Relaxed structures from a DFT study of the etch step (*N)2(*NH)SiF + HF(g) + NH3(g) → (*N)2SiF2···*NH2 + NH3(g) (HF adding across the Si-N back bond (to *NH), with NH3 as the proton's relay) on β-Si3N4(0001) with 6.0 NH2 and 6.0 NH per nm²

They can include metastable forms and reference structures, such as a clean host or a free molecule. Learned potentials proposed many of the starting structures, and made any amorphous part.

A slab (F2H47N69Si45), relaxed in r2SCAN+rVV10 with the first 60 atoms held:
163
Lattice="13.1581 0 0 -6.5791 11.3953 0 0 0 25" pbc="T T F"
H 10.907 0.976 6
H 6.859 1.361 6
H 1.971 1.461 6
H 4.328 4.775 6
H 0.28 5.159 6
H 8.55 5.26 6
H -2.251 8.573 6
H 6.859 8.958 6
H 1.971 9.058 6
H 4.546 1.866 6.36
H -0.657 2.727 6.36
H 9.269 3.005 6.359
H -2.033 5.664 6.36
H 5.922 6.525 6.36
H 2.689 6.803 6.359
H 4.546 9.463 6.36
H -0.657 10.323 6.36
H -3.89 10.602 6.359
N 8.772 0 7.197
Si 10.487 0.212 7.197
Si 7.731 1.379 7.197
Si 1.52 2.207 7.197
N -0.203 2.392 7.197
N 4.609 2.426 7.197
N 8.752 2.779 7.197
N 2.193 3.798 7.197
Si 3.908 4.011 7.197
Si 1.152 5.177 7.197
Si 8.099 6.006 7.197
N -1.97 6.225 7.197
N 6.376 6.191 7.197
N 2.173 6.577 7.197
N -4.386 7.597 7.197
Si -2.672 7.809 7.197
Si 7.731 8.975 7.197
Si 1.52 9.804 7.197
N -0.203 9.989 7.197
N 4.609 10.023 7.197
N -4.406 10.375 7.197
N 4.386 0 8.649
N 10.985 1.02 8.649
N 1.97 1.372 8.649
N 6.783 1.406 8.649
Si 5.059 1.591 8.649
Si -1.152 2.42 8.649
Si 9.251 3.586 8.649
N -2.193 3.799 8.649
N 4.406 4.818 8.649
N 0.203 5.205 8.649
N 8.549 5.171 8.649
Si -1.52 5.389 8.649
Si 5.427 6.218 8.649
Si 2.672 7.384 8.649
N 4.386 7.597 8.649
N -2.173 8.617 8.649
N 1.97 8.969 8.649
N 6.782 9.003 8.649
Si 5.059 9.188 8.649
Si -1.152 10.017 8.649
Si -3.908 11.183 8.649
N 8.774 0.001 10.13
Si 10.495 0.201 10.103
Si 7.74 1.39 10.101
Si 1.507 2.215 10.089
N -0.219 2.391 10.098
N 4.617 2.414 10.094
N 8.761 2.793 10.096
N 2.193 3.803 10.125
Si 3.915 4.002 10.104
Si 1.157 5.192 10.104
Si 8.084 6.005 10.102
N -1.961 6.211 10.094
N 6.358 6.188 10.096
N 2.18 6.592 10.096
N 8.771 7.595 10.127
Si -2.666 7.796 10.102
Si 7.737 8.984 10.102
Si 1.506 9.807 10.102
N -0.219 9.989 10.095
N 4.618 10.01 10.094
N -4.401 10.389 10.095
N 1.969 1.389 11.538
Si 5.076 1.581 11.548
N 10.992 1.001 11.561
N 6.796 1.413 11.554
Si -1.162 2.405 11.564
Si 9.248 3.603 11.558
N 4.41 4.798 11.563
N 0.216 5.216 11.558
N 8.53 5.175 11.557
Si -1.504 5.388 11.558
Si 5.415 6.205 11.56
Si 2.668 7.405 11.554
N -2.174 8.602 11.554
N 1.954 8.978 11.557
N 6.794 9.01 11.553
Si 5.077 9.184 11.556
Si -1.166 10.002 11.555
Si -3.914 11.197 11.556
N -2.195 11.394 11.648
N -2.189 3.797 11.656
N 4.386 7.597 11.65
N 4.561 2.453 12.923
N 8.752 2.723 12.936
N 6.42 6.226 12.944
N -2.028 6.257 12.931
N 2.164 6.53 12.933
N -0.16 10.009 12.936
N 4.562 10.049 12.936
N -4.436 10.345 12.933
Si 10.475 0.225 13.024
Si 7.724 1.361 13.017
Si 1.539 2.241 12.961
N -0.149 2.409 12.954
Si 3.9 4.024 13.036
Si 1.131 5.17 13.033
Si 8.118 6.014 13.02
Si -2.688 7.834 13.023
Si 7.719 8.972 13.022
Si 1.534 9.802 13.024
N 2.194 3.806 13.174
N -4.392 7.606 13.18
N 2.19 11.392 13.187
H 9.505 2.682 13.622
H -0.467 3.108 13.629
H -2.437 5.626 13.619
H 6.106 6.943 13.6
H 4.173 9.413 13.63
H -0.525 10.646 13.641
H 4.36 1.83 13.695
H 2.837 6.627 13.683
H -3.785 10.431 13.706
F 2.009 1.402 14.261
N 10.91 1.128 14.429
N 6.727 1.326 14.438
N 0.139 5.091 14.432
N 8.683 5.182 14.423
N -2.238 8.717 14.438
N 6.715 8.883 14.428
N 2.079 8.972 14.441
N 4.423 4.734 14.513
H 5.318 5.203 14.498
H -0.558 5.817 14.52
H 11.887 1.334 14.579
H 6.193 2.164 14.626
H 8.372 4.231 14.562
H 1.686 8.066 14.647
H -1.252 8.867 14.596
H 6.087 9.659 14.585
H 3.755 5.206 15.11
H 10.459 0.833 15.283
H 7.235 1.044 15.266
H 0.677 5.004 15.29
H 8.632 5.715 15.28
H -2.692 8.392 15.281
H 7.223 8.658 15.273
H 2.103 9.545 15.273
H 2.613 2.247 16.022
H 3.974 3.154 16.033
N 3.151 2.902 16.581
F 2.169 5.172 16.612
H 2.518 4.208 16.676
H 3.438 2.449 17.438

A slab (F2H47N69Si45), relaxed in r2SCAN+rVV10 with the first 60 atoms held:
163
Lattice="13.1581 0 0 -6.5791 11.3953 0 0 0 25" pbc="T T F"
H 10.907 0.976 6
H 6.859 1.361 6
H 1.971 1.461 6
H 4.328 4.775 6
H 0.28 5.159 6
H 8.55 5.26 6
H -2.251 8.573 6
H 6.859 8.958 6
H 1.971 9.058 6
H 4.546 1.866 6.36
H -0.657 2.727 6.36
H 9.269 3.005 6.359
H -2.033 5.664 6.36
H 5.922 6.525 6.36
H 2.689 6.803 6.359
H 4.546 9.463 6.36
H -0.657 10.323 6.36
H -3.89 10.602 6.359
N 8.772 0 7.197
Si 10.487 0.212 7.197
Si 7.731 1.379 7.197
Si 1.52 2.207 7.197
N -0.203 2.392 7.197
N 4.609 2.426 7.197
N 8.752 2.779 7.197
N 2.193 3.798 7.197
Si 3.908 4.011 7.197
Si 1.152 5.177 7.197
Si 8.099 6.006 7.197
N -1.97 6.225 7.197
N 6.376 6.191 7.197
N 2.173 6.577 7.197
N -4.386 7.597 7.197
Si -2.672 7.809 7.197
Si 7.731 8.975 7.197
Si 1.52 9.804 7.197
N -0.203 9.989 7.197
N 4.609 10.023 7.197
N -4.406 10.375 7.197
N 4.386 0 8.649
N 10.985 1.02 8.649
N 1.97 1.372 8.649
N 6.783 1.406 8.649
Si 5.059 1.591 8.649
Si -1.152 2.42 8.649
Si 9.251 3.586 8.649
N -2.193 3.799 8.649
N 4.406 4.818 8.649
N 0.203 5.205 8.649
N 8.549 5.171 8.649
Si -1.52 5.389 8.649
Si 5.427 6.218 8.649
Si 2.672 7.384 8.649
N 4.386 7.597 8.649
N -2.173 8.617 8.649
N 1.97 8.969 8.649
N 6.782 9.003 8.649
Si 5.059 9.188 8.649
Si -1.152 10.017 8.649
Si -3.908 11.183 8.649
N 8.773 0.001 10.131
Si 10.494 0.199 10.102
Si 7.739 1.391 10.102
Si 1.508 2.217 10.085
N -0.218 2.391 10.098
N 4.616 2.414 10.096
N 8.762 2.792 10.096
N 2.192 3.804 10.122
Si 3.915 4.002 10.104
Si 1.158 5.194 10.103
Si 8.085 6.006 10.102
N -1.963 6.211 10.094
N 6.36 6.187 10.095
N 2.179 6.594 10.096
N -4.386 7.596 10.128
Si -2.666 7.797 10.103
Si 7.737 8.984 10.103
Si 1.506 9.805 10.103
N -0.22 9.99 10.096
N 4.619 10.01 10.095
N -4.4 10.388 10.095
N 1.97 1.387 11.53
N 10.993 1.001 11.56
N 6.795 1.417 11.557
Si 5.074 1.586 11.556
Si -1.161 2.403 11.561
Si 9.248 3.603 11.558
N 4.409 4.799 11.559
N 0.213 5.219 11.559
N 8.537 5.176 11.556
Si -1.507 5.389 11.558
Si 5.416 6.202 11.559
Si 2.67 7.404 11.557
N 4.388 7.596 11.646
N -2.172 8.602 11.556
N 1.953 8.976 11.557
N 6.795 9.009 11.554
Si 5.078 9.182 11.556
Si -1.165 10.005 11.558
Si -3.914 11.194 11.556
N 4.384 0.001 11.653
N -2.187 3.796 11.659
Si 1.549 2.245 12.948
N 4.561 2.46 12.934
N 8.752 2.726 12.937
N 6.422 6.208 12.939
N -2.024 6.255 12.937
N 2.179 6.531 12.94
N -0.157 10.012 12.938
N 4.563 10.048 12.936
N -4.441 10.345 12.933
Si 10.472 0.222 13.019
Si 7.723 1.364 13.02
N -0.143 2.406 12.953
Si 3.904 4.038 13.038
Si 1.144 5.177 13.02
Si 8.117 6.012 13.019
Si -2.687 7.834 13.024
Si 7.717 8.968 13.024
Si 1.537 9.802 13.024
N 8.768 0 13.185
N 2.193 3.808 13.157
N -4.39 7.604 13.18
H 9.5 2.693 13.628
H -0.467 3.119 13.609
H -2.448 5.625 13.618
H 2.938 6.478 13.621
H 6.075 6.872 13.63
H 4.159 9.414 13.625
H -0.517 10.657 13.638
H 4.333 1.84 13.702
H -3.788 10.433 13.706
F 2.025 1.403 14.245
N 10.922 1.123 14.43
N 6.731 1.316 14.44
N 0.163 5.12 14.449
N 8.685 5.181 14.427
N -2.237 8.719 14.437
N 6.719 8.882 14.432
N 2.1 8.978 14.431
N 4.303 4.914 14.45
H -0.531 5.857 14.495
H 11.912 1.279 14.558
H 6.162 2.127 14.635
H 8.355 4.238 14.57
H 1.808 8.024 14.58
H -1.253 8.88 14.593
H 6.077 9.646 14.587
H 5.261 5.147 14.654
H 10.493 0.785 15.281
H 7.232 1.029 15.27
H 3.742 4.742 15.278
H 0.758 5.15 15.273
H 8.622 5.723 15.278
H -2.694 8.406 15.283
H 7.22 8.649 15.278
H 2.065 9.515 15.286
H 1.085 1.955 15.932
H -0.079 3.109 15.984
N 0.683 2.689 16.509
H 1.669 3.785 16.673
F 2.275 4.599 16.691
H 0.309 2.28 17.356

A slab (F2H47N69Si45), relaxed in r2SCAN+rVV10 with the first 60 atoms held:
163
Lattice="13.1581 0 0 -6.5791 11.3953 0 0 0 25" pbc="T T F"
H 10.907 0.976 6
H 6.859 1.361 6
H 1.971 1.461 6
H 4.328 4.775 6
H 0.28 5.159 6
H 8.55 5.26 6
H -2.251 8.573 6
H 6.859 8.958 6
H 1.971 9.058 6
H 4.546 1.866 6.36
H -0.657 2.727 6.36
H 9.269 3.005 6.359
H -2.033 5.664 6.36
H 5.922 6.525 6.36
H 2.689 6.803 6.359
H 4.546 9.463 6.36
H -0.657 10.323 6.36
H -3.89 10.602 6.359
N 8.772 0 7.197
Si 10.487 0.212 7.197
Si 7.731 1.379 7.197
Si 1.52 2.207 7.197
N -0.203 2.392 7.197
N 4.609 2.426 7.197
N 8.752 2.779 7.197
N 2.193 3.798 7.197
Si 3.908 4.011 7.197
Si 1.152 5.177 7.197
Si 8.099 6.006 7.197
N -1.97 6.225 7.197
N 6.376 6.191 7.197
N 2.173 6.577 7.197
N -4.386 7.597 7.197
Si -2.672 7.809 7.197
Si 7.731 8.975 7.197
Si 1.52 9.804 7.197
N -0.203 9.989 7.197
N 4.609 10.023 7.197
N -4.406 10.375 7.197
N 4.386 0 8.649
N 10.985 1.02 8.649
N 1.97 1.372 8.649
N 6.783 1.406 8.649
Si 5.059 1.591 8.649
Si -1.152 2.42 8.649
Si 9.251 3.586 8.649
N -2.193 3.799 8.649
N 4.406 4.818 8.649
N 0.203 5.205 8.649
N 8.549 5.171 8.649
Si -1.52 5.389 8.649
Si 5.427 6.218 8.649
Si 2.672 7.384 8.649
N 4.386 7.597 8.649
N -2.173 8.617 8.649
N 1.97 8.969 8.649
N 6.782 9.003 8.649
Si 5.059 9.188 8.649
Si -1.152 10.017 8.649
Si -3.908 11.183 8.649
N 8.774 0.002 10.131
Si 10.495 0.201 10.106
Si 7.739 1.389 10.101
Si 1.507 2.215 10.088
N -0.22 2.39 10.1
N 4.617 2.414 10.096
N 8.763 2.792 10.096
N 2.192 3.802 10.121
Si 3.912 4.001 10.101
Si 1.158 5.193 10.104
Si 8.085 6.007 10.101
N -1.961 6.209 10.096
N 6.36 6.187 10.095
N 2.18 6.593 10.094
N -4.386 7.596 10.127
Si -2.665 7.795 10.102
Si 7.737 8.985 10.101
Si 1.506 9.806 10.102
N -0.22 9.991 10.095
N 4.618 10.011 10.094
N -4.401 10.389 10.096
N 1.965 1.385 11.535
N 10.992 0.998 11.568
N 6.793 1.415 11.555
Si 5.073 1.586 11.555
Si -1.16 2.401 11.567
Si 9.251 3.605 11.553
N 4.406 4.8 11.556
N 0.22 5.217 11.559
N 8.539 5.178 11.553
Si -1.497 5.389 11.562
Si 5.415 6.203 11.557
Si 2.666 7.402 11.555
N 4.386 7.595 11.648
N -2.175 8.604 11.553
N 1.954 8.977 11.554
N 6.793 9.008 11.552
Si 5.074 9.181 11.554
Si -1.167 10.005 11.556
Si -3.917 11.195 11.558
N 4.382 0.001 11.657
N -2.185 3.795 11.667
N 4.562 2.463 12.934
N 8.739 2.728 12.93
N 6.421 6.202 12.938
N -2.02 6.262 12.933
N 2.162 6.537 12.934
N -0.16 10.007 12.937
N 4.563 10.046 12.936
N -4.439 10.338 12.939
Si 10.473 0.219 13.036
Si 7.721 1.357 13.017
Si 1.547 2.239 12.961
N -0.147 2.395 12.966
Si 3.893 4.036 13.025
Si 1.137 5.178 13.041
Si 8.118 6.009 13.016
Si -2.686 7.833 13.02
Si 7.716 8.96 13.019
Si 1.534 9.798 13.023
N 2.188 3.806 13.158
N 8.769 7.6 13.181
N 2.187 11.391 13.183
H 9.458 2.767 13.645
H -0.454 3.114 13.623
H -2.413 5.63 13.628
H 2.893 6.527 13.643
H 6.081 6.875 13.624
H 4.15 9.412 13.619
H -0.52 10.651 13.638
H 4.3 1.837 13.687
H -3.75 10.385 13.685
F 2.07 1.403 14.236
N 6.734 1.31 14.438
N 4.312 4.92 14.439
N 8.675 5.177 14.43
N -2.244 8.723 14.436
N 6.705 8.86 14.417
N 2.094 8.976 14.433
N 10.937 0.997 14.502
N 0.198 5.135 14.456
H 6.018 9.588 14.544
H 11.741 1.603 14.552
H 6.148 2.107 14.638
H 8.297 4.257 14.602
H 5.281 5.131 14.622
H -0.548 5.786 14.627
H 1.757 8.042 14.613
H -1.258 8.877 14.588
H 10.218 1.274 15.151
H 0.339 4.463 15.197
H 7.204 0.985 15.271
H 3.803 4.672 15.275
H 8.656 5.738 15.271
H -2.688 8.384 15.279
H 7.189 8.645 15.278
H 2.108 9.536 15.274
H 0.961 0.222 15.568
H 12.526 0.07 15.915
N 0.256 0.413 16.274
H 0.082 1.864 16.339
F -0.13 2.861 16.277
H -6.087 11.313 17.123

A slab (F2H47N69Si45), relaxed in r2SCAN+rVV10 with the first 60 atoms held:
163
Lattice="13.1581 0 0 -6.5791 11.3953 0 0 0 25" pbc="T T F"
H 10.907 0.976 6
H 6.859 1.361 6
H 1.971 1.461 6
H 4.328 4.775 6
H 0.28 5.159 6
H 8.55 5.26 6
H -2.251 8.573 6
H 6.859 8.958 6
H 1.971 9.058 6
H 4.546 1.866 6.36
H -0.657 2.727 6.36
H 9.269 3.005 6.359
H -2.033 5.664 6.36
H 5.922 6.525 6.36
H 2.689 6.803 6.359
H 4.546 9.463 6.36
H -0.657 10.323 6.36
H -3.89 10.602 6.359
N 8.772 0 7.197
Si 10.487 0.212 7.197
Si 7.731 1.379 7.197
Si 1.52 2.207 7.197
N -0.203 2.392 7.197
N 4.609 2.426 7.197
N 8.752 2.779 7.197
N 2.193 3.798 7.197
Si 3.908 4.011 7.197
Si 1.152 5.177 7.197
Si 8.099 6.006 7.197
N -1.97 6.225 7.197
N 6.376 6.191 7.197
N 2.173 6.577 7.197
N -4.386 7.597 7.197
Si -2.672 7.809 7.197
Si 7.731 8.975 7.197
Si 1.52 9.804 7.197
N -0.203 9.989 7.197
N 4.609 10.023 7.197
N -4.406 10.375 7.197
N 4.386 0 8.649
N 10.985 1.02 8.649
N 1.97 1.372 8.649
N 6.783 1.406 8.649
Si 5.059 1.591 8.649
Si -1.152 2.42 8.649
Si 9.251 3.586 8.649
N -2.193 3.799 8.649
N 4.406 4.818 8.649
N 0.203 5.205 8.649
N 8.549 5.171 8.649
Si -1.52 5.389 8.649
Si 5.427 6.218 8.649
Si 2.672 7.384 8.649
N 4.386 7.597 8.649
N -2.173 8.617 8.649
N 1.97 8.969 8.649
N 6.782 9.003 8.649
Si 5.059 9.188 8.649
Si -1.152 10.017 8.649
Si -3.908 11.183 8.649
N 8.773 0.001 10.127
Si 10.493 0.199 10.104
Si 7.74 1.391 10.101
Si 1.508 2.217 10.084
N -0.219 2.389 10.1
N 4.618 2.417 10.094
N 8.762 2.795 10.097
N 2.19 3.805 10.117
Si 3.91 4.001 10.098
Si 1.155 5.193 10.106
Si 8.088 6.006 10.102
N -1.962 6.208 10.098
N 6.361 6.189 10.096
N 2.179 6.593 10.095
N -4.387 7.597 10.13
Si -2.666 7.795 10.103
Si 7.735 8.985 10.106
Si 1.505 9.806 10.101
N -0.22 9.989 10.096
N 4.618 10.009 10.096
N -4.401 10.388 10.093
N 1.983 1.393 11.523
Si -3.91 11.201 11.548
N 10.988 0.998 11.561
N 6.794 1.415 11.552
Si 5.077 1.588 11.551
Si -1.157 2.397 11.568
Si 9.249 3.602 11.562
N 4.4 4.805 11.551
N 0.217 5.214 11.562
N 8.538 5.18 11.558
Si -1.5 5.385 11.564
Si 5.41 6.205 11.55
Si 2.661 7.4 11.557
N -2.177 8.603 11.556
N 1.954 8.977 11.554
N 6.794 9.014 11.564
Si 5.075 9.183 11.56
Si -1.167 10.004 11.557
N 4.387 0.003 11.651
N -2.185 3.791 11.669
N 4.383 7.596 11.656
N -0.133 2.354 12.949
N 4.574 2.468 12.932
N 8.74 2.73 12.941
N 6.422 6.191 12.93
N -2.021 6.261 12.937
N 2.154 6.533 12.935
N -0.163 10.005 12.939
N 4.549 10.041 12.948
N -4.431 10.349 12.924
Si 10.473 0.229 13.031
Si 7.72 1.36 13.015
Si 1.557 2.232 12.955
Si 3.892 4.035 13.017
Si 1.131 5.168 13.048
Si 8.121 6.012 13.022
Si -2.687 7.835 13.026
Si 7.728 8.979 13.036
Si 1.529 9.803 13.017
N 2.191 3.803 13.153
N 8.763 7.605 13.19
N 2.186 11.392 13.176
H 9.5 2.674 13.619
H -2.427 5.628 13.625
H 4.06 9.411 13.587
H -0.523 10.648 13.64
H 4.301 1.841 13.678
H -0.508 2.912 13.711
H 2.875 6.54 13.652
H 5.989 6.721 13.676
H -3.778 10.438 13.696
F 2.12 1.401 14.214
N 10.863 1.133 14.438
N 6.726 1.297 14.435
N 4.325 4.91 14.444
N 8.671 5.19 14.434
N -2.242 8.718 14.443
N 2.097 8.975 14.428
H 5.92 9.531 14.429
N 0.243 5.151 14.5
N 6.823 9.078 14.509
H 6.144 2.099 14.627
H 8.389 4.234 14.591
H -0.556 5.745 14.64
H 1.744 8.044 14.598
H -1.254 8.851 14.608
H 11.798 1.393 14.712
H 5.305 4.976 14.676
H 0.294 4.378 15.149
H 6.77 8.257 15.092
H 10.301 0.927 15.251
H 7.229 1.015 15.265
H 3.771 4.67 15.255
H 8.711 5.729 15.286
H -2.708 8.396 15.28
H 2.072 9.533 15.27
H -5.826 10.874 15.676
F -0.071 2.412 16.007
H 0.35 1.481 16.166
H 1.968 0.387 16.264
N 0.979 0.196 16.373
H -5.745 11.185 17.289

A slab (F2H44N68Si45), relaxed in r2SCAN+rVV10 with the first 60 atoms held:
159
Lattice="13.1581 0 0 -6.5791 11.3953 0 0 0 25" pbc="T T F"
H 10.907 0.976 6
H 6.859 1.361 6
H 1.971 1.461 6
H 4.328 4.775 6
H 0.28 5.159 6
H 8.55 5.26 6
H -2.251 8.573 6
H 6.859 8.958 6
H 1.971 9.058 6
H 4.546 1.866 6.36
H -0.657 2.727 6.36
H 9.269 3.005 6.359
H -2.033 5.664 6.36
H 5.922 6.525 6.36
H 2.689 6.803 6.359
H 4.546 9.463 6.36
H -0.657 10.323 6.36
H -3.89 10.602 6.359
N 8.772 0 7.197
Si 10.487 0.212 7.197
Si 7.731 1.379 7.197
Si 1.52 2.207 7.197
N -0.203 2.392 7.197
N 4.609 2.426 7.197
N 8.752 2.779 7.197
N 2.193 3.798 7.197
Si 3.908 4.011 7.197
Si 1.152 5.177 7.197
Si 8.099 6.006 7.197
N -1.97 6.225 7.197
N 6.376 6.191 7.197
N 2.173 6.577 7.197
N -4.386 7.597 7.197
Si -2.672 7.809 7.197
Si 7.731 8.975 7.197
Si 1.52 9.804 7.197
N -0.203 9.989 7.197
N 4.609 10.023 7.197
N -4.406 10.375 7.197
N 4.386 0 8.649
N 10.985 1.02 8.649
N 1.97 1.372 8.649
N 6.783 1.406 8.649
Si 5.059 1.591 8.649
Si -1.152 2.42 8.649
Si 9.251 3.586 8.649
N -2.193 3.799 8.649
N 4.406 4.818 8.649
N 0.203 5.205 8.649
N 8.549 5.171 8.649
Si -1.52 5.389 8.649
Si 5.427 6.218 8.649
Si 2.672 7.384 8.649
N 4.386 7.597 8.649
N -2.173 8.617 8.649
N 1.97 8.969 8.649
N 6.782 9.003 8.649
Si 5.059 9.188 8.649
Si -1.152 10.017 8.649
Si -3.908 11.183 8.649
Si 10.494 0.19 10.094
Si 7.744 1.373 10.093
Si 1.515 2.191 10.145
N -0.217 2.4 10.084
N 4.628 2.421 10.093
N 8.764 2.782 10.093
N 2.195 3.787 10.122
Si 3.91 4.001 10.098
Si 1.165 5.172 10.096
Si 8.084 6.015 10.097
N -1.95 6.22 10.095
N 6.361 6.192 10.092
N 2.171 6.587 10.093
N -4.383 7.6 10.126
Si -2.664 7.804 10.104
Si 7.742 8.994 10.102
Si 1.499 9.797 10.102
N -0.224 9.99 10.099
N 4.624 10.008 10.098
N -4.401 10.401 10.107
N 2.201 11.383 10.118
N 6.814 1.377 11.542
Si -1.202 2.421 11.483
Si 9.238 3.609 11.541
N 4.382 4.831 11.536
N 8.533 5.179 11.55
Si 5.41 6.209 11.548
N 10.991 0.997 11.558
N 1.904 1.384 11.627
Si 5.099 1.602 11.551
N -2.201 3.812 11.628
N 0.225 5.165 11.557
Si -1.49 5.396 11.551
Si 2.658 7.389 11.557
N -2.176 8.608 11.558
N 1.944 8.964 11.556
N 6.79 8.984 11.55
Si 5.079 9.173 11.555
Si -1.18 10.022 11.56
Si -3.933 11.224 11.587
N 4.38 0.024 11.657
N 4.377 7.597 11.652
N -0.208 2.426 12.933
N 4.752 2.554 12.923
N 8.75 2.718 12.916
N 6.413 6.196 12.933
N -2.003 6.261 12.93
N 2.161 6.51 12.942
N -0.17 10.005 12.943
N 4.573 10.038 12.946
N -4.456 10.306 12.931
Si 10.457 0.195 13.01
Si 7.723 1.356 13.013
Si 3.925 4.039 13.008
Si 1.18 5.116 13.013
Si 8.106 6.001 13.012
Si -2.683 7.834 13.026
Si 7.715 8.935 13.019
Si 1.521 9.794 13.016
N 2.226 3.753 13.176
N 8.775 7.577 13.182
N 2.183 11.384 13.152
Si 1.632 2.127 13.277
H -0.389 3.303 13.454
H -0.706 1.767 13.574
H -2.36 5.624 13.636
H 2.919 6.472 13.624
H 6.075 6.865 13.625
H 4.127 9.399 13.606
H 4.457 1.926 13.662
H -3.866 10.47 13.738
H -0.533 10.639 13.65
H 9.208 3.052 13.752
F 2.834 1.196 13.943
N 11.107 0.96 14.426
N 0.14 4.98 14.383
N 4.3 4.956 14.428
N 8.618 5.148 14.446
N -2.239 8.693 14.449
N 6.712 8.823 14.426
N 2.103 8.979 14.422
N 6.795 1.311 14.466
H 5.267 5.163 14.624
H -0.491 5.733 14.608
H 1.797 8.031 14.586
H -1.262 8.865 14.632
H 6.036 9.559 14.561
H 6.185 2.078 14.699
H 8.034 4.367 14.716
H 10.593 1.653 14.946
F 1 2.057 14.853
H 11.687 0.413 15.043
H 0.53 4.526 15.196
H 8.716 5.773 15.236
H 7.268 0.939 15.275
H 3.806 4.649 15.255
H -2.747 8.458 15.288
H 7.221 8.638 15.279
H 2.101 9.527 15.27
